Relaxed crystal structures

LaNi2 (Fd-3m), relaxed in r2SCAN+rVV10:
{"group": "Fd-3m", "origin": 2, "cell": {"a": 7.273}, "sites": [["La", "8a", 0.125, 0.125, 0.125], ["Ni", "16d", 0.5, 0.5, 0.5]]}

La3Po4 (I-43d), relaxed in r2SCAN+rVV10:
{"group": "I-43d", "cell": {"a": 9.896}, "sites": [["La", "12a", 0.375, 0, 0.25], ["Po", "16c", 0.0756, 0.0756, 0.0756]]}

LaNiGe (P213), relaxed in r2SCAN+rVV10:
{"group": "P2_13", "cell": {"a": 6.297}, "sites": [["La", "4a", 0.1327, 0.1327, 0.1327], ["Ni", "4a", 0.4201, 0.4201, 0.4201], ["Ge", "4a", 0.8366, 0.8366, 0.8366]]}
